Relaxed structures from a DFT study of interstitial H in amorphous In-Ga-Zn oxide (In:Ga:Zn = 2:3:1)

They can include metastable forms and reference structures, such as a clean host or a free molecule. Learned potentials proposed many of the starting structures, and made any amorphous part.

A periodic cell (Ga36HIn24O102Zn12, charge +1), relaxed in HSE06:
175
Lattice="12.983 0 0 0 12.983 0 0 0 12.983" pbc="T T T"
O 10.377 5.492 0.003
O 2.867 11.664 0.042
O 0.152 4.202 0.068
Ga 8.886 4.369 0.109
Ga 4.791 12.119 0.14
In 2.068 9.737 0.214
O 5.331 9.981 0.528
O 6.576 12.309 0.502
Ga 9.892 8.991 0.589
In 7.582 1.064 0.754
Ga 6.201 6.263 0.815
Ga 4.98 3.33 0.899
Ga 11.986 5.357 0.877
O 0.214 12.724 0.911
Zn 1.853 3.503 1.03
Zn 7.201 10.573 1
O 12.547 7.088 1.144
O 4.225 0.454 1.375
O 8.757 3.025 1.382
In 2.186 12.962 1.535
O 11.231 9.793 1.62
O 11.595 2.547 1.741
O 5.846 4.767 1.798
O 3.096 8.866 1.811
O 9.329 0.17 1.963
In 2.155 6.909 1.97
O 6.304 7.63 1.975
O 9.175 8.034 1.978
Ga 4.905 8.829 1.983
O 0.722 9.983 1.96
Zn 12.19 11.478 2.021
Ga 10.032 1.843 2.207
O 1.649 1.877 2.213
O 1.57 4.942 2.34
Ga 12.317 8.482 2.406
O 4.24 2.908 2.522
H 11.339 3.99 2.602
O 6.801 1.668 2.677
O 11.577 4.958 2.726
Ga 12.856 1.717 2.76
Ga 5.07 1.13 2.882
O 7.773 10.631 2.913
O 3.751 6.601 3.249
Ga 9.063 11.952 3.337
O 12.224 0.115 3.385
In 7.739 3.425 3.357
O 0.801 7.755 3.395
Ga 9.383 9.088 3.449
O 2.458 11.854 3.377
O 8.428 5.387 3.452
Ga 1.653 10.16 3.532
Ga 0.336 4.67 3.616
In 4.636 4.753 3.604
Zn 7.188 6.913 3.556
O 5.21 9.303 3.75
O 5.349 12.213 3.759
O 9.613 2.432 3.903
O 11.11 8.116 3.937
O 10.186 10.658 3.996
O 0.248 2.961 4.129
In 10.141 6.271 4.107
Ga 6.311 10.721 4.064
Zn 2.318 2.359 4.181
O 4.054 1.224 4.494
Ga 3.72 12.359 4.633
O 8.363 8.074 4.692
O 0.26 10.742 4.726
O 6.229 3.792 4.799
O 8.503 12.876 4.819
O 5.781 6.38 4.944
In 4.146 7.854 4.932
O 2.437 9.19 4.913
O 3.401 3.865 5.101
O 0.412 5.656 5.136
Ga 1.059 7.471 5.195
Ga 9.671 1.244 5.3
Zn 11.559 9.861 5.302
In 12.976 12.795 5.329
O 1.531 1.158 5.616
O 10.803 5.2 5.707
O 6.917 10.612 5.801
In 5.208 2.289 5.995
O 11.098 0.409 6.095
O 2.587 6.83 6.066
O 0.037 8.534 6.335
O 3.447 11.673 6.3
Ga 7.511 12.267 6.317
Ga 2.817 5.034 6.385
Ga 6.277 5.199 6.358
In 7.101 8.398 6.353
O 8.943 2.435 6.486
O 6.515 0.797 6.649
Ga 12.668 4.765 6.6
In 1.617 10.227 6.596
Ga 10.04 3.875 6.72
O 5.032 8.521 6.767
O 10.648 10.556 6.944
O 11.757 3.241 7.09
Ga 1.817 2.119 7.162
O 1.497 3.993 7.169
O 7.344 6.471 7.206
O 0.433 11.773 7.193
O 3.659 1.691 7.373
O 6.195 3.586 7.392
O 4.343 5.461 7.416
Ga 10.619 12.306 7.556
O 8.76 12.599 7.665
Ga 3.802 12.868 7.758
O 12.811 6.082 7.923
Ga 12.245 7.832 7.873
O 10.417 7.858 7.869
Zn 4.567 10.193 7.853
In 7.915 1.579 8.123
O 7.965 9.156 8.108
O 2.739 9.327 8.12
O 9.371 4.653 8.155
Zn 9.077 6.503 8.192
Ga 9.769 9.553 8.184
In 4.043 7.416 8.405
O 5.291 11.932 8.356
O 0.844 1.48 8.558
In 11.809 2.1 8.828
Ga 0.695 12.599 8.838
O 11.657 12.958 8.924
In 5.066 4.227 9.03
O 2.599 12.305 8.975
O 12.758 9.011 9.185
O 9.684 2.041 9.356
O 5.226 9.076 9.431
In 0.61 5.401 9.701
O 2.318 7.052 9.747
Ga 7.06 9.429 9.662
O 6.812 1.102 9.797
O 9.948 10.273 9.826
Zn 8.878 4.098 9.856
O 4.951 6.16 9.975
In 1.721 9.049 9.959
Ga 6.01 12.445 9.989
O 12.474 3.664 10.065
O 6.884 4.205 10.167
O 4.367 2.728 10.266
O 9.075 6.234 10.286
O 7.236 11.117 10.383
O 2.279 4.555 10.545
O 0.765 11.817 10.571
In 6.974 6.223 10.838
In 11.705 9.784 10.873
Zn 2.85 11.842 10.868
Zn 6.216 2.478 11.008
O 12.273 6.431 10.951
O 7.074 8.287 11.113
Ga 9.806 1.724 11.188
Ga 2.894 2.978 11.278
O 3.2 9.635 11.343
O 4.702 12.399 11.278
Ga 10.479 6.577 11.408
In 9.072 11.477 11.415
In 3.334 6.082 11.497
O 11.631 1.59 11.579
O 9.209 3.386 11.615
Ga 12.883 2.98 11.71
In 5.117 8.898 11.664
O 0.557 9.248 11.817
O 1.486 2.012 11.917
O 8.806 0.489 12.03
O 10.649 8.297 12.037
O 11.104 11.428 11.969
In 12.614 12.788 11.964
Zn 0.249 7.391 12.308
O 4.989 6.926 12.55
O 7.567 5.612 12.779
O 6.197 2.424 12.892
O 3.5 3.887 12.877
O 2.096 7.033 12.867
O 8.682 10.175 12.943

A periodic cell (Ga36HIn24O102Zn12, charge -1), relaxed in r2SCAN:
175
Lattice="12.983 0 0 0 12.983 0 0 0 12.983" pbc="T T T"
O 8.637 10.25 0.006
O 0.202 4.214 0.097
Ga 9.021 4.389 0.115
O 3.012 11.772 0.052
Ga 4.777 12.514 0.088
In 2.136 9.795 0.242
Ga 9.86 9.014 0.544
O 5.344 9.655 0.641
In 7.601 1.061 0.748
O 6.441 12.302 0.755
O 0.318 12.598 0.761
Ga 6.251 6.03 0.902
Ga 12.028 5.357 0.967
Zn 7.067 10.464 1.007
Ga 4.872 3.038 1.11
O 12.674 7.137 1.148
Zn 1.963 3.632 1.165
O 8.746 3.025 1.346
O 4.213 0.799 1.405
O 11.631 2.278 1.393
O 11.183 9.832 1.582
In 2.179 12.96 1.569
O 9.258 0.215 1.944
O 5.963 4.504 1.893
O 9.169 8.055 1.946
O 0.689 10.016 1.89
Zn 12.179 11.491 1.876
In 2.048 6.981 2.001
O 6.343 7.434 2.007
O 3.035 9.035 1.995
O 1.601 1.876 2.072
Ga 10.076 1.893 2.137
Ga 4.847 8.535 2.114
O 1.446 5.045 2.408
Ga 12.315 8.56 2.372
O 6.671 1.742 2.634
Ga 12.829 1.71 2.626
O 3.756 3.348 2.583
O 11.512 5.067 2.712
O 7.692 10.662 2.908
Ga 5.244 0.709 2.988
O 3.841 6.78 3.078
O 12.211 0.074 3.239
In 7.713 3.499 3.294
Ga 9.004 11.962 3.295
O 8.451 5.43 3.439
Ga 9.386 9.106 3.428
O 2.387 11.847 3.363
O 0.837 7.963 3.465
Ga 1.737 10.013 3.45
Ga 0.112 4.623 3.576
Zn 7.24 6.943 3.622
In 4.649 4.889 3.681
O 9.638 2.456 3.828
O 5.329 9.135 3.815
O 5.137 12.073 3.838
Zn 2.441 2.543 3.945
O 11.118 8.177 3.913
O 0.271 2.888 4.039
In 10.264 6.218 3.982
O 10.146 10.702 3.981
Ga 6.244 10.666 4.084
O 4.104 1.299 4.37
O 8.356 8.168 4.694
O 0.259 10.639 4.662
O 6.295 3.85 4.841
Ga 3.348 12.592 4.771
O 8.406 12.929 4.752
O 5.761 6.401 4.92
O 0.15 5.714 5.045
In 4.124 7.84 5.024
O 2.558 9.258 4.96
Ga 9.647 1.26 5.215
Ga 0.973 7.376 5.216
In 12.93 12.679 5.173
O 1.69 0.891 5.34
O 3.549 3.896 5.3
Zn 11.541 9.825 5.269
O 10.678 5.258 5.761
O 6.871 10.656 5.825
O 11.071 0.372 5.974
In 5.137 2.383 5.961
O 2.542 6.71 5.976
Ga 7.454 12.335 6.289
O 8.85 2.444 6.358
Ga 6.306 5.233 6.373
O 0.034 8.512 6.354
In 7.122 8.485 6.358
O 3.408 11.713 6.38
Ga 12.551 4.721 6.533
O 6.385 0.809 6.618
In 1.595 10.185 6.571
O 1.254 3.772 6.653
Ga 9.895 3.9 6.694
Ga 2.781 4.965 6.656
O 5.048 8.561 6.825
Ga 1.727 1.998 6.883
O 10.607 10.56 6.908
O 11.58 3.241 7.094
O 0.409 11.752 7.118
O 7.388 6.544 7.155
O 3.562 1.68 7.293
O 4.605 5.57 7.344
O 6.267 3.514 7.452
Ga 10.547 12.34 7.482
O 8.704 12.691 7.617
Zn 4.559 10.223 7.84
Ga 3.771 12.907 7.824
O 12.798 6.049 7.861
Ga 12.246 7.807 7.9
O 10.414 7.862 7.922
In 7.783 1.758 8.038
O 9.082 4.615 8.101
O 7.971 9.222 8.148
O 2.751 9.339 8.132
Zn 9.082 6.498 8.172
Ga 9.79 9.573 8.213
O 0.764 1.416 8.318
H 2.461 5.029 8.298
O 5.254 11.948 8.41
In 4.101 7.427 8.461
In 11.787 2.121 8.832
Ga 0.621 12.564 8.767
O 11.589 12.96 8.86
In 5.091 4.271 9.019
O 2.554 12.38 9.07
O 12.779 9.018 9.173
O 9.617 2.084 9.301
O 5.219 9.103 9.492
In 0.752 5.44 9.611
Ga 7.047 9.454 9.699
O 6.801 1.194 9.775
O 2.379 7.107 9.847
O 10.004 10.342 9.832
Zn 8.878 4.108 9.877
O 12.538 3.73 9.985
O 4.965 6.177 10.008
In 1.741 9.109 9.978
Ga 6.073 12.519 9.966
O 4.304 2.771 10.218
O 6.87 4.206 10.243
O 9.135 6.222 10.287
O 7.226 11.15 10.43
O 0.583 11.658 10.447
O 2.146 4.572 10.863
In 7.01 6.217 10.915
O 12.368 6.486 10.89
In 11.818 9.958 10.87
Zn 2.973 11.802 10.852
Zn 6.124 2.501 11.043
Ga 9.763 1.72 11.121
O 7.12 8.291 11.137
O 4.742 12.656 11.245
Ga 2.851 2.916 11.303
O 11.623 1.656 11.361
Ga 10.575 6.632 11.369
O 3.259 9.761 11.352
In 9.108 11.492 11.424
O 9.28 3.401 11.612
In 3.373 6.052 11.57
O 1.375 1.881 11.697
Ga 12.887 3.074 11.671
In 5.133 8.809 11.739
O 0.611 9.276 11.842
In 12.694 12.929 11.858
O 8.734 0.508 11.983
O 10.675 8.374 11.993
O 11.122 11.564 12.015
Zn 0.324 7.4 12.284
O 5.1 6.744 12.573
O 7.66 5.579 12.827
O 6.089 2.275 12.91
O 3.526 3.679 12.91
O 10.479 5.541 12.948
O 2.221 7.212 12.903

A periodic cell (Ga36HIn24O102Zn12, charge -1), relaxed in HSE06:
175
Lattice="12.983 0 0 0 12.983 0 0 0 12.983" pbc="T T T"
O 0.175 4.188 0.097
Ga 8.988 4.39 0.118
O 2.994 11.741 0.063
Ga 4.753 12.495 0.069
In 2.133 9.769 0.232
Ga 9.855 9.047 0.55
O 5.372 9.685 0.614
In 7.59 1.065 0.737
O 6.441 12.322 0.673
O 0.3 12.596 0.77
Ga 6.217 6.048 0.892
Ga 12.018 5.33 0.974
Zn 7.092 10.512 0.994
Ga 4.882 3.068 1.102
O 12.637 7.113 1.138
Zn 1.952 3.609 1.153
O 4.199 0.758 1.399
O 11.615 2.271 1.445
O 8.735 3.032 1.355
O 11.208 9.813 1.582
In 2.17 12.937 1.563
O 5.949 4.527 1.888
O 9.105 8.114 1.925
O 0.71 9.991 1.886
Zn 12.205 11.473 1.918
O 9.234 0.226 1.962
In 2.072 6.967 2.008
O 6.284 7.425 2.025
O 3.053 8.994 1.965
O 1.602 1.851 2.063
Ga 4.87 8.609 2.09
Ga 10.053 1.897 2.159
O 1.439 5.042 2.374
Ga 12.311 8.523 2.366
Ga 12.838 1.702 2.641
O 6.658 1.75 2.616
O 3.78 3.326 2.591
O 11.535 5.05 2.727
O 7.651 10.711 2.905
Ga 5.221 0.733 2.976
O 3.789 6.725 3.153
O 12.239 0.069 3.265
In 7.702 3.503 3.289
Ga 8.986 11.961 3.303
O 8.466 5.43 3.437
O 0.826 7.936 3.45
Ga 9.382 9.082 3.435
O 2.388 11.83 3.357
Ga 1.718 10.012 3.459
Ga 0.144 4.629 3.58
Zn 7.243 6.939 3.615
In 4.648 4.873 3.694
O 9.602 2.453 3.846
O 5.288 9.169 3.81
O 5.131 12.096 3.831
Zn 2.452 2.529 3.934
O 11.087 8.135 3.893
O 0.316 2.894 4.029
In 10.286 6.165 3.996
O 10.129 10.684 3.962
Ga 6.226 10.684 4.095
O 4.105 1.301 4.382
O 8.309 8.201 4.689
O 0.248 10.642 4.658
O 6.304 3.846 4.831
Ga 3.358 12.586 4.751
O 8.428 12.921 4.774
O 5.772 6.399 4.917
In 4.125 7.824 5.012
O 2.516 9.215 4.957
O 0.173 5.716 5.05
Ga 9.645 1.263 5.236
Ga 1.001 7.385 5.214
In 12.942 12.68 5.192
O 3.579 3.901 5.323
Zn 11.533 9.831 5.263
O 1.692 0.88 5.352
O 10.705 5.233 5.768
O 6.86 10.672 5.828
O 11.079 0.373 5.975
In 5.154 2.393 5.968
O 2.549 6.714 6.009
O 3.415 11.695 6.348
Ga 7.459 12.338 6.298
O 8.886 2.438 6.408
Ga 6.31 5.249 6.373
O 0.038 8.507 6.352
In 7.108 8.485 6.36
Ga 12.583 4.722 6.54
O 6.418 0.833 6.619
In 1.601 10.181 6.571
O 1.276 3.777 6.651
Ga 9.929 3.894 6.73
Ga 2.805 4.968 6.669
O 5.043 8.564 6.806
Ga 1.749 2.004 6.878
O 10.607 10.564 6.909
O 11.614 3.246 7.114
O 7.414 6.548 7.134
O 0.415 11.737 7.12
O 3.58 1.67 7.274
O 6.26 3.545 7.444
O 4.632 5.615 7.35
Ga 10.564 12.342 7.482
O 8.72 12.685 7.62
Zn 4.551 10.227 7.837
Ga 3.787 12.897 7.78
O 12.824 6.048 7.878
Ga 12.26 7.805 7.898
O 10.43 7.866 7.924
In 7.804 1.727 8.058
O 9.144 4.633 8.13
O 7.969 9.215 8.139
O 2.742 9.337 8.132
Zn 9.083 6.511 8.183
Ga 9.786 9.569 8.199
O 0.776 1.419 8.303
H 2.547 4.948 8.324
O 5.271 11.958 8.38
In 4.101 7.443 8.451
In 11.805 2.111 8.831
Ga 0.657 12.575 8.758
O 11.616 12.959 8.854
In 5.092 4.309 9.007
O 2.575 12.357 9.003
O 12.781 9.014 9.183
O 9.636 2.077 9.316
O 5.218 9.117 9.474
In 0.719 5.431 9.643
Ga 7.042 9.471 9.684
O 6.789 1.191 9.778
O 2.371 7.106 9.821
O 9.985 10.311 9.828
Zn 8.86 4.119 9.889
O 12.546 3.703 9.997
O 4.962 6.205 10.007
In 1.743 9.095 9.976
Ga 6.038 12.521 9.963
O 4.305 2.83 10.213
O 6.86 4.239 10.236
O 9.115 6.234 10.31
O 7.221 11.168 10.406
O 0.693 11.747 10.483
Zn 2.876 11.848 10.848
O 2.137 4.611 10.881
In 6.997 6.236 10.921
O 12.342 6.481 10.905
In 11.772 9.871 10.876
Zn 6.114 2.525 11.032
Ga 9.781 1.731 11.134
O 7.097 8.305 11.117
O 4.692 12.637 11.226
Ga 2.862 2.959 11.305
O 11.634 1.635 11.397
Ga 10.553 6.613 11.398
O 3.248 9.724 11.357
In 9.103 11.503 11.394
In 3.36 6.101 11.544
O 9.26 3.399 11.621
O 1.413 1.905 11.696
Ga 12.904 3.043 11.677
In 5.131 8.83 11.726
O 0.601 9.275 11.823
In 12.665 12.889 11.873
O 8.766 0.508 11.992
O 10.653 8.356 12.011
O 11.125 11.519 11.952
Zn 0.312 7.398 12.298
O 5.078 6.773 12.563
O 7.629 5.585 12.828
O 6.09 2.293 12.906
O 3.528 3.69 12.92
O 2.202 7.202 12.911
O 10.459 5.523 12.968
O 8.655 10.283 12.966

A periodic cell (Ga36HIn24O102Zn12, charge -1), relaxed in r2SCAN:
175
Lattice="12.983 0 0 0 12.983 0 0 0 12.983" pbc="T T T"
O 2.267 7.394 0.001
O 2.875 11.608 0.049
Ga 8.875 4.39 0.108
Ga 4.79 12.085 0.139
O 0.05 4.234 0.171
In 2.074 9.644 0.216
O 6.583 12.303 0.486
Ga 9.83 8.965 0.608
O 5.291 9.967 0.557
In 7.586 1.066 0.798
Ga 4.977 3.415 0.836
Ga 6.208 6.316 0.808
O 0.228 12.684 0.883
Zn 1.826 3.497 0.976
Ga 11.888 5.399 1.001
Zn 7.162 10.565 1.041
O 12.617 7.122 1.085
O 4.233 0.45 1.347
O 11.65 2.235 1.38
O 8.759 3.058 1.392
In 2.197 12.915 1.531
O 11.167 9.793 1.62
O 5.846 4.814 1.785
O 0.667 9.97 1.933
O 9.307 0.208 1.964
In 2.112 6.9 2.017
O 6.295 7.673 1.988
O 9.152 8.001 2.018
Zn 12.183 11.454 2.017
Ga 10.093 1.897 2.139
Ga 4.875 8.861 2.071
O 3.052 9.06 2.068
O 1.673 1.853 2.173
O 4.224 2.944 2.444
O 1.595 4.899 2.368
Ga 12.318 8.499 2.37
Ga 12.842 1.654 2.615
O 6.794 1.686 2.721
Ga 5.041 1.185 2.844
O 11.564 5.144 2.788
O 7.785 10.651 2.922
O 3.777 6.643 3.217
O 12.223 0.063 3.339
Ga 9.085 11.976 3.327
In 7.786 3.423 3.408
O 0.799 7.791 3.423
Ga 1.762 10.043 3.445
O 2.443 11.827 3.378
Ga 0.199 4.627 3.545
O 8.42 5.399 3.518
Ga 9.409 9.096 3.473
In 4.644 4.769 3.592
Zn 7.205 6.936 3.572
O 5.348 12.215 3.733
O 5.284 9.295 3.829
O 9.704 2.441 3.857
O 11.124 8.16 3.946
O 0.171 2.889 4.017
In 10.238 6.221 4.042
O 10.201 10.687 4.011
Zn 2.237 2.374 4.145
Ga 6.34 10.754 4.098
O 4.009 1.238 4.443
Ga 3.718 12.361 4.609
O 8.344 8.122 4.704
O 0.307 10.688 4.705
O 6.221 3.794 4.826
O 8.51 12.907 4.809
O 2.477 9.166 4.938
O 5.779 6.37 4.954
In 4.154 7.843 4.96
O 3.393 3.838 5.065
O 0.46 5.582 5.113
Ga 1.037 7.415 5.213
Ga 9.721 1.257 5.262
Zn 11.595 9.832 5.29
In 0.01 12.754 5.273
O 1.514 1.164 5.603
O 10.835 5.251 5.776
O 6.93 10.65 5.84
In 5.158 2.301 5.971
O 11.127 0.411 6.075
O 2.584 6.809 6.092
O 0.019 8.49 6.34
O 3.46 11.693 6.289
Ga 7.533 12.31 6.329
O 8.937 2.47 6.398
Ga 2.806 5.004 6.361
Ga 6.229 5.187 6.431
In 7.099 8.42 6.357
O 6.478 0.808 6.621
Ga 12.68 4.769 6.617
In 1.605 10.221 6.559
Ga 10.046 3.892 6.728
O 5.033 8.538 6.786
O 10.645 10.565 6.926
O 1.488 3.959 7.134
Ga 1.791 2.099 7.162
O 11.748 3.255 7.155
O 0.431 11.783 7.178
O 7.283 6.493 7.258
O 3.64 1.7 7.38
O 4.376 5.411 7.361
O 6.175 3.516 7.467
Ga 10.615 12.328 7.543
O 8.768 12.682 7.663
Ga 3.807 12.874 7.758
O 12.898 6.066 7.949
O 10.421 7.827 7.889
Ga 12.259 7.788 7.912
Zn 4.564 10.212 7.865
In 7.84 1.72 8.064
O 9.202 4.624 8.102
O 7.989 9.16 8.11
O 2.747 9.354 8.096
Zn 9.046 6.501 8.183
Ga 9.802 9.543 8.179
In 4.066 7.404 8.393
O 5.306 11.949 8.353
O 0.857 1.474 8.597
Ga 0.688 12.583 8.837
In 11.829 2.117 8.915
O 11.652 12.949 8.928
O 2.603 12.29 8.972
In 4.88 4.142 9.095
O 12.745 9.086 9.122
O 9.668 2.09 9.327
O 5.249 9.099 9.425
O 2.361 7.091 9.722
Ga 7.087 9.428 9.67
O 6.906 1.082 9.811
In 0.763 5.411 9.76
O 9.939 10.25 9.835
Zn 8.811 4.106 9.852
O 4.956 6.175 9.943
In 1.705 9.087 9.922
O 2.722 4.412 10
Ga 6.027 12.464 9.987
O 12.555 3.719 10.116
O 6.812 4.175 10.182
O 4.437 2.447 10.322
O 9.039 6.208 10.261
O 7.246 11.123 10.383
O 0.773 11.821 10.58
In 6.924 6.218 10.815
O 12.209 6.573 10.794
In 11.685 9.71 10.897
Zn 2.863 11.791 10.864
Zn 6.275 2.437 11.031
O 7.09 8.297 11.132
Ga 9.763 1.727 11.151
Ga 2.929 2.97 11.174
O 3.201 9.684 11.295
O 4.716 12.355 11.274
O 11.639 1.598 11.418
Ga 10.463 6.583 11.372
In 9.061 11.469 11.433
In 3.284 6.049 11.505
O 9.196 3.396 11.609
In 5.103 8.899 11.649
H 1.368 5.623 11.652
Ga 12.806 3.037 11.8
O 0.543 9.182 11.781
O 1.499 2.199 12.013
O 10.543 8.295 12.041
O 11.088 11.39 11.992
In 12.568 12.782 11.955
O 8.821 0.495 12.054
Zn 0.367 7.25 12.234
O 5.007 6.907 12.501
O 3.515 4.014 12.766
O 7.566 5.64 12.772
O 6.227 2.457 12.917
O 10.356 5.522 12.967
O 8.634 10.174 12.972

A periodic cell (Ga36HIn24O102Zn12, charge -1), relaxed in HSE06:
175
Lattice="12.983 0 0 0 12.983 0 0 0 12.983" pbc="T T T"
O 2.242 7.396 0.021
Ga 8.86 4.391 0.105
O 2.887 11.595 0.065
Ga 4.786 12.089 0.137
O 0.032 4.217 0.177
In 2.079 9.639 0.221
O 6.576 12.303 0.464
Ga 9.841 8.996 0.607
O 5.303 9.948 0.554
In 7.58 1.055 0.784
Ga 4.984 3.405 0.832
Ga 6.186 6.308 0.809
O 0.253 12.667 0.862
Zn 1.83 3.5 0.974
Ga 11.874 5.387 0.996
Zn 7.168 10.569 1.024
O 12.572 7.114 1.083
O 4.232 0.436 1.36
O 11.636 2.211 1.412
O 8.757 3.063 1.392
In 2.203 12.909 1.534
O 11.192 9.792 1.618
O 5.838 4.804 1.778
O 0.684 9.955 1.935
O 9.293 0.208 1.978
In 2.13 6.902 2.029
O 6.281 7.645 2
O 9.124 8.044 1.992
Zn 12.217 11.448 2.014
Ga 4.882 8.851 2.068
O 3.064 9.052 2.062
O 1.672 1.843 2.161
Ga 10.073 1.894 2.153
O 4.22 2.939 2.432
O 1.583 4.914 2.357
Ga 12.311 8.483 2.367
Ga 12.85 1.65 2.621
O 6.791 1.682 2.685
Ga 5.043 1.189 2.844
O 11.564 5.118 2.781
O 7.751 10.671 2.915
O 3.788 6.628 3.211
O 12.266 0.049 3.336
Ga 9.066 11.96 3.324
In 7.773 3.422 3.386
O 0.791 7.78 3.411
Ga 1.771 10.052 3.442
O 2.442 11.837 3.383
Ga 0.202 4.62 3.537
O 8.43 5.396 3.52
Ga 9.391 9.063 3.482
In 4.649 4.752 3.592
Zn 7.199 6.921 3.59
O 5.278 9.282 3.827
O 5.34 12.215 3.753
O 9.674 2.436 3.869
O 11.097 8.115 3.931
O 0.192 2.887 4.009
In 10.257 6.164 4.05
O 10.169 10.657 4.006
Zn 2.258 2.377 4.137
Ga 6.32 10.747 4.095
O 4.038 1.248 4.453
Ga 3.713 12.377 4.615
O 8.291 8.147 4.709
O 0.302 10.681 4.702
O 6.219 3.753 4.771
O 8.523 12.898 4.812
O 2.483 9.186 4.928
O 5.749 6.341 4.961
In 4.137 7.839 4.953
O 3.396 3.861 5.064
O 0.398 5.581 5.107
Ga 0.996 7.395 5.195
Ga 9.726 1.249 5.264
Zn 11.585 9.832 5.275
In 0.035 12.745 5.263
O 1.525 1.157 5.587
O 10.813 5.232 5.798
O 6.913 10.664 5.837
O 11.141 0.384 6.041
In 5.204 2.304 5.98
O 2.554 6.803 6.016
O 0.013 8.479 6.337
O 3.464 11.697 6.289
Ga 7.541 12.309 6.316
Ga 2.807 5.021 6.357
In 7.084 8.455 6.372
O 8.981 2.423 6.46
Ga 6.184 5.251 6.46
In 1.6 10.2 6.549
Ga 12.681 4.765 6.633
O 6.539 0.834 6.658
Ga 10.045 3.879 6.764
O 5.019 8.538 6.778
O 10.668 10.542 6.933
Ga 1.812 2.103 7.136
O 1.492 3.958 7.104
O 11.751 3.261 7.182
O 0.452 11.773 7.168
O 7.272 6.535 7.262
O 3.654 1.69 7.351
O 6.082 3.617 7.423
O 4.315 5.501 7.401
Ga 10.664 12.306 7.517
O 8.805 12.618 7.65
Zn 4.545 10.224 7.847
Ga 3.807 12.877 7.754
O 10.421 7.827 7.905
Ga 12.257 7.784 7.913
O 12.905 6.064 7.964
In 7.957 1.59 8.119
O 9.192 4.627 8.116
O 7.986 9.181 8.116
O 2.729 9.353 8.1
Zn 9.035 6.503 8.186
Ga 9.801 9.542 8.184
In 4.07 7.44 8.429
O 5.304 11.958 8.354
O 0.876 1.474 8.565
Ga 0.711 12.588 8.821
In 11.863 2.112 8.917
O 11.68 12.958 8.898
O 2.613 12.289 8.966
In 4.868 4.194 9.095
O 12.747 9.064 9.138
O 9.708 2.07 9.356
O 5.24 9.121 9.424
O 2.365 7.11 9.747
Ga 7.075 9.443 9.671
O 6.913 1.072 9.82
In 0.756 5.422 9.785
O 9.948 10.251 9.833
Zn 8.796 4.114 9.862
In 1.702 9.087 9.932
O 2.722 4.446 10.006
O 4.962 6.203 9.968
Ga 6.02 12.459 9.991
O 12.582 3.707 10.113
O 6.803 4.199 10.17
O 4.437 2.494 10.294
O 9.032 6.218 10.275
O 7.256 11.133 10.376
O 0.791 11.859 10.575
In 6.926 6.226 10.821
O 12.202 6.556 10.822
In 11.68 9.699 10.895
Zn 2.862 11.799 10.867
Zn 6.266 2.458 11.009
O 7.062 8.302 11.12
Ga 9.797 1.736 11.183
Ga 2.944 3.005 11.171
O 3.198 9.676 11.301
O 4.711 12.363 11.274
O 11.665 1.593 11.437
Ga 10.454 6.588 11.387
In 9.072 11.477 11.42
In 3.272 6.067 11.516
O 9.19 3.394 11.612
H 1.377 5.603 11.668
In 5.092 8.892 11.654
Ga 12.833 3.033 11.795
O 0.545 9.203 11.779
O 1.527 2.222 12.005
O 10.54 8.303 12.041
O 11.099 11.392 11.957
In 12.575 12.769 11.953
O 8.845 0.494 12.058
Zn 0.346 7.277 12.254
O 4.977 6.923 12.522
O 3.531 4.022 12.764
O 7.541 5.632 12.768
O 6.224 2.445 12.902
O 10.339 5.518 12.97
O 8.655 10.206 12.964
